Relaxed structures from a DFT study of Si on an inner site of N in free-standing monolayer WSi2N4

They can include metastable forms and reference structures, such as a clean host or a free molecule. Learned potentials proposed many of the starting structures, and made any amorphous part.

A slab (N143Si73W36, charge -1), relaxed in r2SCAN+rVV10:
252
Lattice="17.354 0 0 -8.677 15.029 0 0 0 23" pbc="T T F"
N 1.453 0.831 7.88
N 4.349 0.829 7.877
N 7.234 0.834 7.89
N 10.12 0.834 7.89
N 13.005 0.829 7.876
N 15.901 0.831 7.88
N 0 3.348 7.88
N 2.893 3.34 7.895
N 5.785 3.34 7.895
N 8.677 3.34 7.893
N 11.569 3.339 7.895
N 14.461 3.34 7.895
N 4.338 5.845 7.895
N 7.231 5.845 7.893
N 10.123 5.845 7.893
N 13.016 5.845 7.895
N -1.446 5.857 7.876
N 1.446 5.856 7.876
N 5.785 8.35 7.893
N 8.677 8.35 7.893
N 11.569 8.35 7.893
N -2.893 8.353 7.891
N 0 8.356 7.889
N 2.892 8.353 7.891
N -4.336 10.853 7.891
N -1.445 10.855 7.889
N 1.445 10.855 7.889
N 4.336 10.853 7.891
N 7.23 10.855 7.895
N 10.123 10.855 7.895
N -5.775 13.353 7.877
N -2.887 13.356 7.889
N 0 13.358 7.889
N 2.887 13.356 7.889
N 5.774 13.353 7.877
N 8.677 13.358 7.895
Si 0 1.67 8.384
Si 2.898 1.664 8.386
Si 5.785 1.667 8.389
Si 8.677 1.669 8.391
Si 11.568 1.667 8.39
Si 14.455 1.664 8.386
Si -1.444 4.183 8.386
Si 1.444 4.183 8.386
Si 4.336 4.174 8.398
Si 7.23 4.174 8.393
Si 10.124 4.174 8.393
Si 13.018 4.174 8.398
Si -2.89 6.682 8.39
Si 0 6.684 8.387
Si 2.89 6.682 8.389
Si 5.783 6.679 8.393
Si 8.677 6.68 8.392
Si 11.57 6.679 8.393
Si -4.338 9.185 8.391
Si -1.446 9.186 8.39
Si 1.446 9.186 8.39
Si 4.337 9.185 8.391
Si 7.23 9.186 8.393
Si 10.123 9.186 8.393
Si -5.782 11.69 8.389
Si -2.891 11.689 8.39
Si 0 11.689 8.389
Si 2.89 11.689 8.389
Si 5.781 11.69 8.39
Si 8.677 11.692 8.398
Si -7.223 14.192 8.386
Si -4.335 14.192 8.387
Si -1.445 14.193 8.39
Si 1.445 14.193 8.389
Si 4.334 14.192 8.387
Si 7.222 14.192 8.386
N 2.94 1.638 10.108
N 14.413 1.638 10.108
N 0 1.67 10.098
N 5.793 1.667 10.122
N 8.677 1.669 10.123
N 11.56 1.667 10.122
N -1.443 4.232 10.108
N 1.442 4.232 10.108
N 4.341 4.176 10.128
N 7.232 4.176 10.124
N 10.122 4.176 10.124
N 13.013 4.176 10.129
N -2.894 6.689 10.122
N 0 6.693 10.121
N 2.894 6.689 10.122
N 5.786 6.68 10.124
N 8.677 6.68 10.124
N 11.568 6.68 10.124
N -4.338 9.185 10.123
N -1.446 9.189 10.122
N 1.446 9.189 10.122
N 4.338 9.185 10.123
N 7.231 9.183 10.124
N 10.123 9.183 10.124
N -5.778 11.683 10.122
N -2.888 11.687 10.122
N 0 11.689 10.121
N 2.888 11.687 10.122
N 5.778 11.683 10.122
N 8.677 11.686 10.128
N -7.179 14.169 10.108
N -4.327 14.188 10.121
N -1.442 14.192 10.122
N 1.442 14.192 10.122
N 4.327 14.188 10.121
N 7.179 14.169 10.108
W 1.504 2.539 11.32
W 15.849 2.539 11.32
W 8.677 14.962 11.32
W 8.677 -0.001 11.374
W 4.351 2.498 11.379
W 7.234 2.504 11.374
W 10.12 2.504 11.374
W 13.003 2.498 11.379
W -2.893 5.024 11.379
W 0 5.025 11.377
W 2.892 5.024 11.379
W 5.785 5.01 11.376
W 8.677 5.01 11.375
W 11.569 5.01 11.376
W -4.34 7.518 11.374
W -1.447 7.523 11.374
W 1.446 7.523 11.374
W 4.339 7.518 11.374
W 7.231 7.514 11.375
W 10.123 7.514 11.375
W -5.783 10.017 11.374
W -2.891 10.02 11.374
W 0 10.022 11.374
W 2.891 10.02 11.374
W 5.782 10.017 11.374
W 8.677 10.019 11.376
W -7.219 12.517 11.379
W -4.332 12.52 11.374
W -1.444 12.523 11.374
W 1.444 12.523 11.374
W 4.332 12.52 11.374
W 7.218 12.517 11.379
W -5.772 15.022 11.377
W -2.885 15.026 11.374
W 2.885 15.026 11.374
W 5.771 15.022 11.377
N 2.905 1.66 12.644
N 5.796 1.667 12.626
N 8.677 1.669 12.625
N 11.557 1.667 12.626
N 14.448 1.66 12.644
N -1.444 4.191 12.644
N 1.444 4.191 12.644
N 4.341 4.176 12.626
N 7.232 4.175 12.626
N 10.122 4.175 12.626
N 13.013 4.176 12.626
N -2.895 6.691 12.626
N 0 6.693 12.627
N 2.895 6.691 12.626
N 5.786 6.681 12.626
N 8.677 6.68 12.626
N 11.568 6.681 12.626
N -4.338 9.185 12.625
N -1.446 9.189 12.627
N 1.446 9.189 12.627
N 4.338 9.185 12.625
N 7.23 9.183 12.625
N 10.123 9.183 12.625
N -5.776 11.681 12.626
N -2.888 11.687 12.627
N 0 11.689 12.627
N 2.888 11.687 12.627
N 5.776 11.681 12.626
N 8.677 11.687 12.626
N -7.216 14.188 12.644
N -4.327 14.188 12.627
N -1.442 14.192 12.627
N 1.442 14.192 12.627
N 4.327 14.188 12.627
N 7.215 14.188 12.644
Si 0 1.67 12.836
Si 2.89 1.661 14.391
Si 5.789 1.667 14.356
Si 8.677 1.669 14.357
Si 11.565 1.667 14.356
Si 14.464 1.661 14.391
Si -1.437 4.177 14.391
Si 1.437 4.178 14.391
Si 4.334 4.172 14.355
Si 7.23 4.174 14.357
Si 10.124 4.174 14.357
Si 13.019 4.172 14.356
Si -2.892 6.684 14.356
Si 0 6.687 14.359
Si 2.892 6.685 14.356
Si 5.783 6.679 14.357
Si 8.677 6.68 14.358
Si 11.57 6.679 14.357
Si -4.338 9.185 14.357
Si -1.446 9.187 14.359
Si 1.446 9.187 14.359
Si 4.338 9.185 14.357
Si 7.231 9.186 14.357
Si 10.123 9.186 14.357
Si -5.78 11.687 14.356
Si -2.89 11.688 14.359
Si 0 11.689 14.36
Si 2.89 11.688 14.359
Si 5.78 11.687 14.356
Si 8.677 11.694 14.355
Si -7.224 14.201 14.391
Si -4.332 14.191 14.359
Si -1.444 14.193 14.359
Si 1.444 14.193 14.359
Si 4.332 14.191 14.36
Si 7.224 14.201 14.391
N 4.355 0.83 14.859
N 7.235 0.834 14.858
N 10.119 0.834 14.858
N 12.998 0.829 14.859
Si -0.001 1.67 14.925
N 2.891 3.339 14.87
N 5.785 3.339 14.855
N 8.677 3.34 14.856
N 11.569 3.339 14.855
N 14.462 3.339 14.871
N 4.337 5.845 14.855
N 7.231 5.845 14.857
N 10.123 5.845 14.857
N 13.016 5.845 14.855
N -1.45 5.862 14.859
N 1.45 5.862 14.859
N 5.785 8.35 14.856
N 8.677 8.35 14.857
N 11.569 8.349 14.856
N -2.893 8.354 14.858
N 0 8.357 14.86
N 2.893 8.354 14.858
N -4.335 10.851 14.858
N -1.445 10.855 14.86
N 1.445 10.855 14.86
N 4.335 10.851 14.858
N 7.23 10.855 14.855
N 10.124 10.855 14.855
N -5.772 13.348 14.859
N 5.771 13.348 14.859
N -2.886 13.355 14.86
N 0 13.358 14.86
N 2.885 13.355 14.86
N 8.677 13.361 14.87
N 1.531 0.786 15.122
N 15.822 0.786 15.124
N 0 3.439 15.122

A slab (N143Si73W36, charge -1), relaxed in HSE06:
252
Lattice="17.3367 0 0 -8.6683 15.014 0 0 0 23" pbc="T T F"
N 1.451 0.83 7.888
N 4.344 0.828 7.884
N 7.226 0.833 7.9
N 10.11 0.833 7.9
N 12.992 0.828 7.885
N 15.885 0.83 7.889
N 0 3.344 7.888
N 2.89 3.337 7.903
N 5.779 3.336 7.904
N 8.668 3.337 7.903
N 11.558 3.336 7.905
N 14.446 3.337 7.904
N 4.334 5.839 7.904
N 7.223 5.839 7.903
N 10.113 5.839 7.903
N 13.003 5.839 7.904
N -1.445 5.851 7.885
N 1.445 5.85 7.885
N -2.89 8.344 7.9
N 0 8.347 7.899
N 2.889 8.344 7.9
N 5.779 8.341 7.903
N 8.668 8.341 7.903
N 11.558 8.341 7.903
N -4.332 10.842 7.9
N -1.444 10.844 7.899
N 1.444 10.844 7.899
N 4.331 10.842 7.9
N 7.223 10.844 7.904
N 10.113 10.844 7.904
N -5.769 13.34 7.884
N -2.884 13.343 7.899
N 0 13.345 7.899
N 2.884 13.343 7.899
N 5.769 13.34 7.885
N 8.668 13.345 7.903
Si 0 1.668 8.394
Si 2.895 1.662 8.394
Si 5.779 1.665 8.399
Si 8.668 1.667 8.401
Si 11.557 1.665 8.399
Si 14.441 1.662 8.395
Si -1.443 4.179 8.395
Si 1.442 4.179 8.395
Si 4.332 4.169 8.407
Si 7.222 4.17 8.403
Si 10.114 4.17 8.403
Si 13.005 4.169 8.407
Si -2.887 6.675 8.399
Si 0 6.677 8.397
Si 2.887 6.675 8.399
Si 5.778 6.672 8.403
Si 8.668 6.673 8.402
Si 11.559 6.672 8.403
Si -4.333 9.176 8.401
Si -1.444 9.177 8.399
Si 1.444 9.177 8.399
Si 4.333 9.176 8.401
Si 7.223 9.177 8.402
Si 10.113 9.177 8.402
Si -5.776 11.679 8.398
Si -2.888 11.677 8.399
Si 0 11.678 8.399
Si 2.888 11.677 8.399
Si 5.776 11.679 8.399
Si 8.668 11.68 8.407
Si -7.215 14.178 8.394
Si -4.331 14.178 8.396
Si -1.444 14.179 8.399
Si 1.443 14.179 8.4
Si 4.331 14.178 8.397
Si 7.215 14.178 8.395
N 2.939 1.636 10.116
N 14.397 1.636 10.117
N 0 1.669 10.107
N 5.788 1.666 10.131
N 8.668 1.667 10.132
N 11.549 1.665 10.132
N -1.441 4.23 10.116
N 1.441 4.23 10.116
N 4.337 4.173 10.137
N 7.224 4.172 10.134
N 10.112 4.172 10.134
N 12.999 4.172 10.138
N -2.892 6.682 10.131
N 0 6.685 10.13
N 2.891 6.682 10.131
N 5.78 6.673 10.134
N 8.668 6.673 10.133
N 11.556 6.673 10.134
N -4.333 9.176 10.132
N -1.444 9.18 10.131
N 1.444 9.18 10.131
N 4.333 9.176 10.132
N 7.224 9.174 10.133
N 10.112 9.174 10.133
N -5.772 11.671 10.131
N -2.886 11.676 10.131
N 0 11.678 10.131
N 2.885 11.676 10.131
N 5.772 11.671 10.131
N 8.668 11.674 10.137
N -7.171 14.153 10.116
N -4.324 14.174 10.13
N -1.441 14.177 10.131
N 1.441 14.177 10.131
N 4.323 14.174 10.131
N 7.17 14.153 10.116
W 1.505 2.537 11.319
W 15.832 2.537 11.319
W 8.668 14.945 11.319
W 4.347 2.496 11.379
W 7.227 2.502 11.375
W 10.11 2.502 11.375
W 12.989 2.496 11.379
W -2.89 5.019 11.379
W 0 5.019 11.377
W 2.89 5.019 11.379
W 5.78 5.005 11.376
W 8.668 5.005 11.376
W 11.557 5.005 11.377
W -4.336 7.51 11.374
W -1.445 7.514 11.374
W 1.445 7.515 11.375
W 4.335 7.51 11.374
W 7.224 7.507 11.376
W 10.113 7.507 11.376
W -5.777 10.007 11.374
W -2.888 10.01 11.375
W 0 10.012 11.375
W 2.888 10.01 11.375
W 5.777 10.007 11.374
W 8.668 10.008 11.376
W -7.211 12.504 11.378
W -4.328 12.507 11.374
W -1.443 12.51 11.375
W 1.443 12.511 11.375
W 4.328 12.508 11.375
W 7.211 12.504 11.379
W -5.767 15.007 11.377
W -2.883 15.011 11.375
W 0 15.012 11.375
W 2.882 15.011 11.375
W 5.766 15.007 11.378
N 2.902 1.66 12.635
N 5.79 1.665 12.618
N 8.668 1.668 12.618
N 11.546 1.665 12.619
N 14.434 1.66 12.635
N -1.444 4.185 12.635
N 1.444 4.186 12.635
N 4.337 4.172 12.618
N 7.225 4.171 12.618
N 10.112 4.171 12.618
N 13 4.172 12.618
N -2.893 6.685 12.618
N 0 6.685 12.619
N 2.892 6.685 12.618
N 5.78 6.674 12.618
N 8.668 6.673 12.618
N 11.557 6.674 12.618
N -4.334 9.176 12.617
N -1.445 9.18 12.619
N 1.444 9.18 12.619
N 4.334 9.176 12.617
N 7.223 9.174 12.617
N 10.113 9.174 12.617
N -5.77 11.669 12.617
N -2.886 11.676 12.619
N 0 11.678 12.619
N 2.885 11.676 12.619
N 5.77 11.669 12.618
N 8.668 11.675 12.617
N -7.21 14.174 12.634
N -4.324 14.174 12.618
N -1.441 14.177 12.619
N 1.441 14.178 12.619
N 4.324 14.174 12.619
N 7.21 14.173 12.635
Si 0 1.668 12.835
Si 5.782 1.666 14.348
Si 8.668 1.667 14.349
Si 11.554 1.666 14.348
Si 4.33 4.168 14.347
Si 7.222 4.17 14.349
Si 10.114 4.17 14.349
Si 13.007 4.168 14.347
Si -2.889 6.677 14.348
Si 2.889 6.677 14.347
Si 5.777 6.672 14.349
Si 8.668 6.673 14.349
Si 11.559 6.672 14.349
Si -4.334 9.176 14.349
Si 4.333 9.176 14.349
Si 7.223 9.177 14.348
Si 10.113 9.177 14.348
Si -5.775 11.676 14.347
Si 5.775 11.676 14.348
Si 8.668 11.683 14.347
Si 2.886 1.659 14.381
Si 14.451 1.659 14.381
Si -1.435 4.171 14.381
Si 1.435 4.172 14.382
Si 0 6.679 14.351
Si -1.445 9.177 14.35
Si 1.445 9.177 14.351
Si -2.888 11.677 14.35
Si 0 11.678 14.351
Si 2.888 11.677 14.351
Si -7.218 14.188 14.38
Si -4.329 14.177 14.35
Si -1.443 14.179 14.351
Si 1.443 14.179 14.351
Si 4.329 14.177 14.351
Si 7.217 14.188 14.382
N 5.778 3.336 14.847
N 8.668 3.337 14.848
N 11.558 3.335 14.847
N 4.333 5.839 14.847
N 7.223 5.839 14.848
N 10.113 5.839 14.849
N 13.003 5.839 14.847
N 1.448 5.855 14.85
N -2.891 8.345 14.85
N 2.89 8.345 14.85
N 5.779 8.341 14.848
N 8.668 8.341 14.848
N 11.558 8.341 14.848
N -4.331 10.841 14.85
N 4.331 10.841 14.85
N 7.223 10.844 14.846
N 10.114 10.844 14.846
N -5.767 13.335 14.849
N 4.349 0.829 14.85
N 7.227 0.833 14.85
N 10.109 0.833 14.851
N 12.987 0.829 14.851
Si -0.001 1.669 14.924
N 2.888 3.336 14.862
N 14.449 3.335 14.863
N -1.448 5.855 14.85
N 0 8.348 14.851
N -1.444 10.844 14.851
N 1.443 10.844 14.851
N -2.884 13.342 14.851
N 0 13.344 14.852
N 2.883 13.343 14.851
N 5.766 13.335 14.85
N 8.668 13.348 14.862
N 1.528 0.786 15.113
N 15.807 0.786 15.116
N 0.001 3.434 15.115

A slab (N143Si73W36, charge -2, net moment 1 μB), relaxed in r2SCAN+rVV10:
252
Lattice="17.354 0 0 -8.677 15.029 0 0 0 23" pbc="T T F"
N 1.447 0.835 7.84
N 4.341 0.832 7.82
N 7.231 0.834 7.822
N 10.122 0.834 7.822
N 13.012 0.832 7.82
N 15.907 0.835 7.84
N 0 3.341 7.84
N 2.89 3.339 7.839
N 5.783 3.339 7.826
N 8.677 3.34 7.821
N 11.571 3.339 7.826
N 14.464 3.339 7.839
N -1.446 5.849 7.82
N 1.445 5.849 7.82
N 4.337 5.844 7.826
N 7.23 5.844 7.82
N 10.124 5.844 7.82
N 13.017 5.844 7.826
N 5.784 8.35 7.821
N 11.569 8.35 7.821
N -2.892 8.351 7.822
N 0 8.352 7.824
N 2.891 8.351 7.822
N 8.677 8.35 7.82
N -4.337 10.854 7.822
N -1.446 10.855 7.822
N 1.445 10.855 7.822
N 4.337 10.855 7.822
N 7.231 10.856 7.826
N 10.123 10.856 7.826
N -5.781 13.358 7.82
N -2.891 13.358 7.824
N 0 13.359 7.822
N 2.89 13.358 7.824
N 5.78 13.358 7.82
N 8.677 13.362 7.838
Si 2.893 1.666 8.349
Si 5.782 1.667 8.331
Si 8.677 1.669 8.327
Si 11.572 1.667 8.331
Si 14.461 1.666 8.348
Si -1.443 4.177 8.349
Si 1.442 4.177 8.349
Si 4.334 4.172 8.339
Si 7.229 4.174 8.328
Si 10.125 4.174 8.328
Si 13.02 4.172 8.339
Si -2.889 6.679 8.331
Si 0 6.679 8.334
Si 2.888 6.679 8.331
Si 5.782 6.679 8.328
Si 8.677 6.68 8.325
Si 11.571 6.679 8.328
Si -4.337 9.185 8.327
Si -1.446 9.185 8.329
Si 1.445 9.185 8.329
Si 4.337 9.185 8.327
Si 7.23 9.187 8.328
Si 10.123 9.187 8.328
Si -5.784 11.693 8.331
Si -2.892 11.69 8.329
Si 0 11.689 8.329
Si 2.892 11.69 8.329
Si 5.783 11.693 8.331
Si 8.677 11.695 8.339
Si -7.227 14.196 8.348
Si -4.339 14.194 8.334
Si -1.447 14.194 8.329
Si 1.446 14.194 8.329
Si 4.339 14.194 8.334
Si 7.227 14.196 8.348
Si 0 1.67 8.369
N 2.925 1.644 10.066
N 14.428 1.643 10.066
N 0 1.67 10.084
N 5.791 1.667 10.059
N 8.677 1.668 10.055
N 11.562 1.667 10.059
N -1.44 4.217 10.066
N 1.439 4.217 10.066
N 4.34 4.176 10.065
N 7.231 4.176 10.056
N 10.122 4.176 10.056
N 13.014 4.176 10.065
N -2.893 6.687 10.059
N 0 6.69 10.064
N 2.893 6.687 10.059
N 5.786 6.68 10.056
N 8.677 6.68 10.054
N 11.568 6.68 10.056
N -4.337 9.185 10.055
N -1.446 9.189 10.058
N 1.445 9.189 10.058
N 4.337 9.186 10.055
N 7.231 9.184 10.056
N 10.122 9.184 10.056
N -5.779 11.685 10.059
N -2.889 11.688 10.058
N 0 11.689 10.058
N 2.888 11.688 10.058
N 5.778 11.685 10.059
N 8.677 11.688 10.065
N -7.192 14.179 10.066
N -4.33 14.189 10.063
N -1.443 14.191 10.058
N 1.443 14.191 10.058
N 4.33 14.189 10.064
N 7.191 14.179 10.066
W 8.677 -0.001 11.31
W 1.485 2.528 11.316
W 4.349 2.5 11.319
W 7.234 2.505 11.307
W 10.12 2.505 11.307
W 13.005 2.5 11.319
W 15.869 2.527 11.315
W -2.893 5.022 11.319
W 0 5.023 11.327
W 2.893 5.022 11.319
W 5.785 5.01 11.309
W 8.677 5.011 11.306
W 11.569 5.01 11.309
W -4.341 7.517 11.307
W -1.447 7.522 11.313
W 1.447 7.522 11.313
W 4.34 7.517 11.307
W 7.231 7.514 11.306
W 10.122 7.514 11.306
W -5.783 10.017 11.307
W -2.891 10.02 11.31
W 0 10.022 11.312
W 2.891 10.02 11.31
W 5.783 10.017 11.307
W 8.677 10.019 11.309
W -7.221 12.518 11.319
W -4.333 12.52 11.313
W -1.444 12.523 11.312
W 1.444 12.523 11.312
W 4.332 12.52 11.313
W 7.221 12.518 11.319
W -5.773 15.022 11.327
W -2.886 15.026 11.313
W 2.886 15.026 11.313
W 5.773 15.022 11.327
W 8.677 14.984 11.315
N 2.925 1.66 12.59
N 5.802 1.67 12.561
N 8.677 1.671 12.558
N 11.552 1.67 12.561
N 14.429 1.66 12.59
N -1.454 4.208 12.59
N 1.453 4.208 12.59
N 4.345 4.178 12.564
N 7.234 4.177 12.558
N 10.12 4.177 12.558
N 13.009 4.179 12.564
N -2.901 6.695 12.561
N 0 6.697 12.57
N 2.9 6.695 12.561
N 5.787 6.681 12.558
N 8.677 6.68 12.557
N 11.566 6.681 12.558
N -4.34 9.184 12.558
N -1.447 9.19 12.564
N 1.447 9.19 12.564
N 4.339 9.184 12.558
N 7.231 9.181 12.558
N 10.123 9.181 12.558
N -5.776 11.675 12.561
N -2.888 11.686 12.564
N 0 11.689 12.564
N 2.887 11.686 12.564
N 5.776 11.675 12.561
N 8.677 11.682 12.564
N -7.206 14.171 12.59
N -4.324 14.185 12.57
N -1.441 14.192 12.564
N 1.441 14.192 12.564
N 4.323 14.185 12.57
N 7.206 14.171 12.59
Si 0 1.67 12.949
Si 2.898 1.645 14.338
Si 14.456 1.645 14.339
Si 5.796 1.667 14.292
Si 8.677 1.67 14.29
Si 11.558 1.667 14.292
Si -1.427 4.192 14.338
Si 1.427 4.192 14.338
Si 4.327 4.168 14.295
Si 7.228 4.175 14.289
Si 10.125 4.175 14.289
Si 13.026 4.168 14.295
Si -2.896 6.691 14.292
Si 0 6.688 14.306
Si 2.895 6.691 14.292
Si 5.783 6.678 14.289
Si 8.677 6.68 14.288
Si 11.57 6.678 14.289
Si -4.338 9.185 14.29
Si -1.447 9.188 14.297
Si 1.446 9.188 14.297
Si 4.338 9.185 14.29
Si 7.232 9.187 14.289
Si 10.122 9.187 14.289
Si -5.777 11.681 14.292
Si -2.89 11.688 14.297
Si 0 11.689 14.297
Si 2.89 11.688 14.297
Si 5.776 11.681 14.292
Si 8.677 11.702 14.295
Si -7.207 14.202 14.338
Si -4.332 14.19 14.306
Si -1.444 14.193 14.297
Si 1.443 14.193 14.296
Si 4.331 14.19 14.306
Si 7.206 14.202 14.338
N 4.384 0.828 14.803
N 7.242 0.833 14.796
N 10.111 0.833 14.796
N 12.97 0.828 14.803
N 2.891 3.339 14.809
N 5.788 3.341 14.792
N 8.677 3.342 14.79
N 11.566 3.341 14.792
N 14.463 3.339 14.809
N 4.341 5.847 14.792
N 7.232 5.846 14.791
N 10.122 5.846 14.791
N 13.013 5.847 14.792
N -1.462 5.887 14.803
N 1.462 5.888 14.803
N 5.786 8.349 14.79
N 8.677 8.348 14.791
N 11.568 8.349 14.79
N -2.897 8.36 14.796
N 0 8.364 14.802
N 2.897 8.361 14.796
N -4.332 10.845 14.796
N 4.331 10.845 14.796
N -1.444 10.856 14.8
N 1.444 10.856 14.8
N 7.23 10.851 14.792
N 10.123 10.851 14.792
N -5.756 13.324 14.803
N 5.755 13.324 14.803
N -2.88 13.352 14.802
N 0 13.357 14.8
N 2.879 13.352 14.801
N 8.677 13.361 14.808
N 1.617 0.736 15.048
N 15.736 0.736 15.048
N 0 3.537 15.047
Si 0 1.67 15.18

A slab (N143Si73W36, charge -2, net moment 1 μB), relaxed in HSE06:
252
Lattice="17.3367 0 0 -8.6683 15.014 0 0 0 23" pbc="T T F"
N 1.445 0.834 7.844
N 4.338 0.831 7.824
N 7.224 0.833 7.827
N 10.112 0.833 7.827
N 12.999 0.831 7.825
N 15.891 0.834 7.845
N 0 3.338 7.845
N 2.888 3.336 7.843
N 5.777 3.336 7.83
N 8.668 3.336 7.826
N 11.559 3.336 7.831
N 14.449 3.335 7.843
N -1.444 5.843 7.824
N 1.444 5.843 7.825
N 4.333 5.838 7.83
N 7.223 5.838 7.825
N 10.113 5.838 7.825
N 13.004 5.838 7.83
N -2.889 8.342 7.826
N 0 8.343 7.829
N 2.889 8.342 7.826
N 5.778 8.341 7.826
N 8.668 8.342 7.825
N 11.558 8.341 7.826
N -4.333 10.843 7.826
N -1.444 10.844 7.827
N 1.444 10.844 7.827
N 4.332 10.843 7.826
N 7.224 10.845 7.83
N 10.113 10.845 7.83
N -5.775 13.344 7.824
N -2.888 13.345 7.829
N 0 13.345 7.827
N 2.887 13.345 7.829
N 5.774 13.344 7.824
N 8.668 13.348 7.843
Si 5.776 1.665 8.336
Si 8.668 1.667 8.333
Si 11.56 1.665 8.336
Si 4.33 4.168 8.344
Si 7.222 4.169 8.333
Si 10.115 4.169 8.333
Si 13.007 4.168 8.344
Si -2.886 6.672 8.336
Si 0 6.672 8.339
Si 2.886 6.672 8.336
Si 5.777 6.672 8.333
Si 8.668 6.673 8.33
Si 11.56 6.672 8.333
Si -4.333 9.176 8.332
Si -1.444 9.175 8.334
Si 1.444 9.175 8.334
Si 4.333 9.176 8.332
Si 7.223 9.177 8.333
Si 10.113 9.177 8.332
Si -5.778 11.681 8.335
Si -2.889 11.678 8.334
Si 0 11.678 8.334
Si 2.889 11.678 8.335
Si 5.777 11.681 8.336
Si 8.668 11.682 8.344
Si -4.335 14.18 8.339
Si -1.445 14.179 8.335
Si 1.445 14.179 8.335
Si 4.334 14.18 8.34
Si 0 1.668 8.375
Si 2.89 1.664 8.353
Si 14.446 1.664 8.353
Si -1.442 4.173 8.354
Si 1.441 4.173 8.354
Si -7.22 14.181 8.353
Si 7.219 14.181 8.353
N 2.924 1.641 10.07
N 14.412 1.641 10.07
N 0 1.669 10.089
N 5.786 1.665 10.063
N 8.668 1.667 10.06
N 11.551 1.665 10.063
N -1.439 4.214 10.07
N 1.438 4.214 10.07
N 4.336 4.172 10.07
N 7.224 4.172 10.06
N 10.112 4.172 10.06
N 13 4.172 10.07
N -2.89 6.68 10.063
N 0 6.682 10.068
N 2.89 6.68 10.063
N 5.78 6.673 10.06
N 8.668 6.673 10.058
N 11.556 6.673 10.06
N -4.333 9.176 10.059
N -1.444 9.179 10.062
N 1.444 9.179 10.062
N 4.333 9.176 10.059
N 7.224 9.174 10.06
N 10.112 9.174 10.06
N -5.773 11.673 10.063
N -2.886 11.676 10.062
N 0 11.678 10.062
N 2.885 11.676 10.063
N 5.773 11.673 10.063
N 8.668 11.675 10.069
N -7.183 14.164 10.07
N -4.326 14.175 10.068
N -1.442 14.177 10.063
N 1.442 14.177 10.063
N 4.326 14.175 10.068
N 7.183 14.164 10.07
W 8.668 -0.001 11.306
W 1.486 2.526 11.31
W 4.345 2.498 11.315
W 7.227 2.503 11.303
W 10.109 2.503 11.303
W 12.991 2.498 11.315
W 15.85 2.526 11.309
W -2.891 5.017 11.315
W 0 5.018 11.323
W 2.891 5.017 11.315
W 5.78 5.005 11.305
W 8.668 5.006 11.302
W 11.557 5.005 11.305
W -4.336 7.51 11.302
W -1.445 7.514 11.309
W 1.445 7.514 11.309
W 4.336 7.51 11.302
W 7.224 7.507 11.302
W 10.112 7.507 11.302
W -5.778 10.006 11.302
W -2.888 10.01 11.306
W 0 10.012 11.307
W 2.888 10.01 11.306
W 5.777 10.006 11.302
W 8.668 10.008 11.305
W -7.214 12.504 11.314
W -4.329 12.508 11.309
W -1.443 12.511 11.307
W 1.443 12.511 11.308
W 4.328 12.508 11.309
W 7.214 12.504 11.314
W -5.768 15.008 11.323
W -2.883 15.011 11.309
W 2.883 15.011 11.309
W 5.768 15.008 11.324
W 8.668 14.967 11.309
N 5.796 1.668 12.548
N 8.668 1.67 12.546
N 11.54 1.668 12.549
N 7.227 4.172 12.545
N 10.11 4.172 12.545
N -2.898 6.688 12.548
N 2.898 6.688 12.548
N 5.782 6.675 12.545
N 8.668 6.673 12.545
N 11.555 6.675 12.545
N -4.336 9.175 12.545
N 4.335 9.175 12.545
N 7.224 9.172 12.545
N 10.113 9.172 12.545
N -5.77 11.663 12.548
N 5.77 11.663 12.548
N 2.922 1.66 12.576
N 14.414 1.659 12.576
N -1.453 4.203 12.576
N 1.453 4.203 12.577
N 4.341 4.175 12.551
N 12.995 4.174 12.551
N 0 6.69 12.557
N -1.445 9.181 12.551
N 1.445 9.181 12.551
N -2.885 11.674 12.551
N 0 11.678 12.552
N 2.885 11.674 12.552
N 8.668 11.669 12.55
N -7.2 14.156 12.576
N -4.319 14.171 12.557
N -1.44 14.178 12.552
N 1.439 14.178 12.552
N 4.319 14.171 12.558
N 7.2 14.157 12.576
Si 0 1.668 12.944
Si 2.894 1.644 14.323
Si 14.442 1.643 14.323
Si 5.79 1.666 14.278
Si 8.668 1.668 14.277
Si 11.547 1.666 14.279
Si -1.426 4.186 14.323
Si 1.426 4.187 14.323
Si 4.323 4.164 14.282
Si 7.221 4.17 14.276
Si 10.115 4.17 14.276
Si 13.014 4.164 14.282
Si -2.893 6.684 14.278
Si 0 6.68 14.293
Si 2.893 6.684 14.278
Si 5.778 6.671 14.275
Si 8.668 6.673 14.275
Si 11.559 6.671 14.275
Si -4.334 9.175 14.276
Si -1.445 9.178 14.283
Si 1.445 9.178 14.283
Si 4.334 9.175 14.276
Si 7.224 9.177 14.275
Si 10.112 9.177 14.275
Si -5.771 11.669 14.278
Si -2.887 11.676 14.283
Si 0 11.678 14.283
Si 2.887 11.676 14.283
Si 5.771 11.669 14.278
Si 8.668 11.691 14.281
Si -7.2 14.189 14.323
Si -4.328 14.176 14.292
Si -1.442 14.179 14.283
Si 1.442 14.179 14.284
Si 4.328 14.176 14.293
Si 7.199 14.189 14.323
N 4.379 0.827 14.789
N 7.235 0.833 14.783
N 10.102 0.833 14.784
N 12.958 0.827 14.789
N 2.888 3.336 14.795
N 5.782 3.338 14.779
N 8.668 3.338 14.778
N 11.555 3.338 14.779
N 14.448 3.335 14.795
N 4.337 5.841 14.779
N 7.225 5.84 14.778
N 10.112 5.84 14.778
N 13 5.841 14.779
N -1.461 5.88 14.789
N 1.461 5.881 14.788
N 5.78 8.34 14.777
N 8.668 8.339 14.778
N 11.556 8.34 14.777
N -2.894 8.352 14.783
N 0 8.355 14.788
N 2.894 8.352 14.783
N -4.327 10.834 14.783
N -1.443 10.845 14.787
N 1.442 10.845 14.787
N 4.327 10.834 14.783
N 7.223 10.84 14.778
N 10.114 10.84 14.778
N -5.751 13.311 14.788
N -2.877 13.339 14.788
N 0 13.343 14.787
N 2.877 13.339 14.789
N 5.75 13.311 14.789
N 8.668 13.348 14.794
N 1.616 0.736 15.033
N 15.72 0.736 15.034
N 0.001 3.534 15.033
Si -0.001 1.668 15.176
